Relaxed point defects in InScMgS4 (P4122)

Each is one defect in a periodic cell, named by the atoms that it adds and removes. Nearby atoms may have rearranged, and its site needn't be the most stable one. Unless it was free, the lattice is the bulk crystal's, which may come from another functional.

F in place of one S atom (FIn8Mg8S31Sc8, charge +1), loosely relaxed in r2SCAN+rVV10:
56
Lattice="-7.5901 -7.5901 0 7.5901 -7.5901 0 0 -7.5901 10.6564" pbc="T T T"
In 0.02 -13.297 0.008
S -5.684 -7.518 0.014
S -1.892 -3.897 0.023
S -1.899 -11.486 0.086
S -1.928 -7.454 0.078
S 5.668 -7.469 0.105
Sc -3.799 -5.665 0.053
Mg 1.91 -9.469 1.336
Mg -5.962 -9.571 1.444
F -0.079 -2.329 2.364
Sc -1.708 -3.671 2.548
S -0.169 -13.299 2.616
S -3.819 -13.127 2.563
Sc -1.956 -11.32 2.644
S -0.105 -5.665 2.569
S -3.637 -5.546 2.611
S -3.796 -9.492 2.723
S -0.136 -9.487 2.716
S 3.999 -9.482 2.697
In -1.963 -7.548 2.671
In 5.451 -7.378 2.687
Mg 1.903 -13.313 3.96
Mg 1.826 -5.701 4.048
S -1.892 -15.329 5.22
S -1.935 -11.306 5.222
S 5.779 -11.252 5.15
S 1.858 -15.362 5.342
Sc 3.784 -9.566 5.293
Sc -3.802 -9.544 5.301
In -0.007 -9.479 5.311
S -1.952 -7.707 5.259
S -5.719 -11.275 5.431
S 1.929 -11.309 5.37
S 1.957 -7.73 5.38
In -0.043 -17.085 5.635
Mg 5.755 -13.261 6.623
Mg -1.884 -13.299 6.652
S -3.868 -9.51 7.887
S 0.131 -9.515 7.908
S 3.742 -9.532 7.863
In -5.663 -15.212 8.023
In 1.981 -15.162 7.987
S 0.157 -13.289 8.009
S 3.746 -13.23 8.039
Sc -5.607 -11.416 8.025
Sc 1.933 -11.384 7.963
S 0.165 -17.104 8.106
S -7.436 -13.271 8.057
S -3.865 -13.298 8.105
Mg -1.882 -9.46 9.312
Mg -1.94 -17.066 9.379
S 1.906 -11.448 10.541
S 1.938 -19.077 10.607
S 1.98 -15.044 10.597
In 0.028 -13.308 10.612
Sc 3.799 -13.203 10.617

F in place of one S atom (FIn8Mg8S31Sc8, charge -1), loosely relaxed in r2SCAN+rVV10:
56
Lattice="-7.5901 -7.5901 0 7.5901 -7.5901 0 0 -7.5901 10.6564" pbc="T T T"
S -5.706 -7.506 0.021
S -1.946 -7.435 0.045
In 0.022 -5.704 0.021
Sc 3.836 -5.702 0.016
S -1.923 -3.866 0.034
S -1.951 -11.453 0.067
Sc -3.821 -5.637 0.052
Mg -5.908 -9.61 1.413
Mg 1.848 -9.513 1.359
F 0.112 -2.648 2.34
S -3.616 -13.369 2.575
S -0.02 -13.011 2.567
Sc -1.981 -11.42 2.648
S -0.125 -5.687 2.605
S -3.609 -5.58 2.61
Sc -1.752 -3.603 2.578
In -1.57 -15.335 2.679
S -3.797 -9.514 2.716
S -0.211 -9.461 2.716
In -1.965 -7.564 2.664
S 3.793 -9.682 2.783
Mg 1.944 -5.698 3.94
Mg 1.938 -13.231 3.957
S -1.976 -11.299 5.243
S 5.744 -11.238 5.174
S 1.823 -15.323 5.327
Sc -3.85 -9.548 5.272
In -0.034 -9.479 5.302
Sc 3.739 -9.52 5.283
S -2 -7.715 5.281
S -5.762 -11.261 5.368
S 1.869 -11.307 5.445
S 1.888 -7.699 5.388
S -2.047 -15.32 5.501
In -0.139 -16.981 5.597
Mg 5.721 -13.264 6.626
Mg -1.905 -13.26 6.719
S -3.904 -9.51 7.853
S 0.104 -9.522 7.905
S 3.664 -9.541 7.928
In 1.949 -15.153 7.989
S -7.452 -13.242 8.024
S 3.701 -13.226 8.019
Sc -5.637 -11.404 7.956
Sc 1.921 -11.396 8
In 1.888 -7.62 8.031
S 0.15 -17.111 8.08
S -3.91 -13.276 8.119
S 0.127 -13.284 8.068
Mg -1.957 -17.041 9.347
Mg -1.912 -9.46 9.266
S 1.927 -19.055 10.534
S 5.66 -15.001 10.516
In -0.018 -20.846 10.647
S 1.946 -15.079 10.601
S 1.919 -11.505 10.564

F in place of one S atom (FIn8Mg8S31Sc8, atomic moments summing to 0.6 μB), relaxed in r2SCAN+rVV10:
56
Lattice="-7.5901 -7.5901 0 7.5901 -7.5901 0 0 -7.5901 10.6564" pbc="T T T"
In 0.005 -13.291 0.009
S -5.694 -7.518 0.016
S 5.647 -7.439 0.01
S -1.909 -3.888 0.022
S -1.911 -11.473 0.07
S -1.927 -7.442 0.056
Sc -3.8 -5.668 0.054
Mg 1.901 -9.482 1.349
Mg -5.987 -9.577 1.455
F -0.108 -2.331 2.37
S -3.79 -13.169 2.554
S -0.145 -13.227 2.606
Sc -1.967 -11.349 2.631
S -0.111 -5.663 2.577
S -3.647 -5.562 2.613
Sc -1.75 -3.691 2.558
S -3.809 -9.504 2.718
S -0.162 -9.486 2.707
S 3.961 -9.54 2.727
In -1.976 -7.559 2.669
In 5.533 -7.446 2.666
Mg 1.894 -13.309 3.963
Mg 1.847 -5.711 4.024
S -1.946 -11.327 5.224
S 5.768 -11.278 5.163
S -1.929 -15.362 5.29
S 1.852 -15.372 5.337
Sc -3.808 -9.565 5.288
Sc 3.778 -9.581 5.302
In -0.014 -9.498 5.3
S -1.97 -7.731 5.278
S -5.733 -11.285 5.423
S 1.9 -11.327 5.388
S 1.94 -7.735 5.376
In -0.068 -17.087 5.648
Mg 5.749 -13.285 6.63
Mg -1.889 -13.319 6.662
S 3.718 -9.55 7.894
S -3.879 -9.522 7.88
S 0.121 -9.525 7.9
In 1.979 -15.167 7.99
S 0.148 -13.298 8.022
S 3.73 -13.232 8.021
Sc -5.612 -11.426 8.017
Sc 1.926 -11.396 7.966
In 1.92 -7.639 8.021
S 0.171 -17.116 8.119
S -7.435 -13.277 8.051
S -3.875 -13.306 8.106
Mg -1.889 -9.458 9.297
Mg -1.943 -17.054 9.37
S 1.885 -11.446 10.545
S 1.932 -19.078 10.594
S 1.974 -15.052 10.601
In 0.025 -13.299 10.625
Sc 3.801 -13.207 10.622

F in place of one S atom (FIn8Mg8S31Sc8, charge +1), relaxed in HSE06:
56
Lattice="-7.5901 -7.5901 0 7.5901 -7.5901 0 0 -7.5901 10.6564" pbc="T T T"
In 0.021 -13.298 0.006
S -5.687 -7.515 0.003
S -1.901 -3.905 0.017
S -1.9 -11.493 0.09
S -1.924 -7.451 0.081
S 5.668 -7.462 0.105
Sc -3.803 -5.673 0.055
Mg 1.914 -9.472 1.338
Mg -5.943 -9.577 1.425
F -0.066 -2.344 2.352
Sc -1.699 -3.68 2.539
S -0.174 -13.3 2.611
S -3.828 -13.11 2.558
Sc -1.951 -11.318 2.647
S -0.107 -5.68 2.569
S -3.631 -5.542 2.612
S -3.787 -9.495 2.724
S -0.141 -9.478 2.719
S 4.012 -9.485 2.7
In -1.968 -7.548 2.668
In 5.437 -7.364 2.684
Mg 1.902 -13.311 3.963
Mg 1.822 -5.699 4.055
S 5.779 -11.247 5.141
S -1.889 -15.333 5.213
S -1.931 -11.302 5.222
S -1.944 -7.71 5.248
Sc 3.785 -9.558 5.296
Sc -3.8 -9.54 5.297
In -0.003 -9.483 5.31
S 1.856 -15.366 5.352
S -5.718 -11.268 5.436
S 1.934 -11.305 5.376
S 1.952 -7.732 5.392
In -0.043 -17.087 5.656
Mg 5.754 -13.261 6.619
Mg -1.884 -13.299 6.654
S -3.877 -9.506 7.883
S 0.134 -9.508 7.903
S 3.731 -9.525 7.865
In -5.665 -15.207 8.025
In 1.982 -15.158 7.992
S 0.16 -13.291 8.017
S 3.741 -13.23 8.037
Sc -5.612 -11.416 8.025
Sc 1.931 -11.383 7.962
S 0.174 -17.099 8.123
S -7.435 -13.271 8.06
S -3.869 -13.299 8.11
Mg -1.886 -9.461 9.309
Mg -1.944 -17.069 9.383
S 1.91 -11.463 10.534
S 1.937 -19.081 10.603
S 1.972 -15.043 10.595
In 0.026 -13.304 10.615
Sc 3.797 -13.211 10.614

F in place of one S atom (FIn8Mg8S31Sc8, atomic moments summing to 0.6 μB), relaxed in HSE06:
56
Lattice="-7.5901 -7.5901 0 7.5901 -7.5901 0 0 -7.5901 10.6564" pbc="T T T"
S -5.705 -7.518 0.01
Sc -3.817 -5.672 0.048
S -1.921 -3.899 0.023
S -1.924 -11.475 0.077
S -1.936 -7.445 0.067
Mg 1.891 -9.497 1.348
Mg -5.943 -9.598 1.424
F -0.042 -2.426 2.349
S -3.74 -13.209 2.558
S -0.099 -13.135 2.58
Sc -1.963 -11.358 2.641
S -0.118 -5.681 2.583
S -3.626 -5.581 2.609
Sc -1.748 -3.684 2.555
In -1.955 -15.092 2.66
S 3.918 -9.593 2.744
S -3.799 -9.502 2.722
S -0.176 -9.466 2.714
In -1.967 -7.565 2.671
Mg 1.906 -13.284 3.963
Mg 1.872 -5.706 4.009
S -1.955 -11.31 5.229
S 5.765 -11.258 5.156
S 1.836 -15.361 5.344
Sc 3.774 -9.554 5.292
Sc -3.823 -9.549 5.284
In -0.022 -9.492 5.299
S -1.972 -7.722 5.269
S -1.946 -15.361 5.358
S -5.739 -11.268 5.412
S 1.895 -11.309 5.407
S 1.925 -7.73 5.391
In -0.082 -17.066 5.675
Mg 5.737 -13.275 6.63
Mg -1.891 -13.302 6.677
S -3.892 -9.515 7.866
S 0.118 -9.518 7.893
S 3.69 -9.543 7.895
In 1.972 -15.161 7.993
S -7.436 -13.264 8.041
S 0.145 -13.299 8.043
S 3.711 -13.226 8.025
Sc -5.62 -11.421 8.002
Sc 1.916 -11.392 7.974
In 1.908 -7.625 8.024
S 0.174 -17.117 8.138
S -3.885 -13.299 8.113
Mg -1.898 -9.463 9.285
Mg -1.96 -17.058 9.37
S 1.896 -11.483 10.545
S 1.938 -19.079 10.571
S 1.959 -15.058 10.596
S 5.653 -15.012 10.607
In 0.018 -13.304 10.641
Sc 3.812 -13.238 10.633
In 0.002 -20.876 10.653

F in place of one S atom (FIn8Mg8S31Sc8, charge -1), loosely relaxed in HSE06:
56
Lattice="-7.5901 -7.5901 0 7.5901 -7.5901 0 0 -7.5901 10.6564" pbc="T T T"
S -5.714 -7.505 0.008
S -1.946 -7.427 0.046
In 0.021 -5.7 0.027
Sc 3.838 -5.711 0.022
S -1.933 -3.874 0.017
S -1.953 -11.456 0.069
Sc -3.831 -5.643 0.055
Mg -5.894 -9.615 1.398
Mg 1.851 -9.521 1.367
F 0.123 -2.667 2.324
S -3.624 -13.351 2.574
S -0.012 -12.997 2.558
Sc -1.983 -11.419 2.649
S -0.134 -5.699 2.607
S -3.597 -5.585 2.609
Sc -1.741 -3.611 2.56
In -1.567 -15.324 2.677
S -3.789 -9.512 2.711
S -0.22 -9.463 2.715
In -1.965 -7.567 2.663
S 3.799 -9.702 2.787
Mg 1.939 -5.692 3.945
Mg 1.942 -13.228 3.955
S -1.964 -11.296 5.244
S 5.744 -11.229 5.155
S 1.825 -15.324 5.335
Sc -3.845 -9.547 5.263
In -0.037 -9.476 5.296
Sc 3.731 -9.517 5.282
S -1.998 -7.709 5.276
S -5.759 -11.252 5.377
S 1.863 -11.303 5.45
S 1.882 -7.694 5.403
S -2.053 -15.327 5.519
In -0.137 -16.979 5.626
Mg 5.722 -13.257 6.625
Mg -1.907 -13.259 6.723
S -3.917 -9.511 7.847
S 0.108 -9.516 7.893
S 3.657 -9.54 7.924
In 1.952 -15.147 7.995
S -7.45 -13.261 8.028
S 3.703 -13.226 8.027
Sc -5.649 -11.412 7.958
Sc 1.918 -11.395 8
In 1.892 -7.62 8.033
S 0.163 -17.101 8.11
S -3.912 -13.28 8.126
S 0.127 -13.283 8.077
Mg -1.915 -9.455 9.256
Mg -1.964 -17.041 9.351
S 1.923 -19.055 10.53
S 5.672 -14.992 10.499
In -0.016 -20.845 10.648
S 1.936 -15.084 10.597
S 1.929 -11.518 10.557
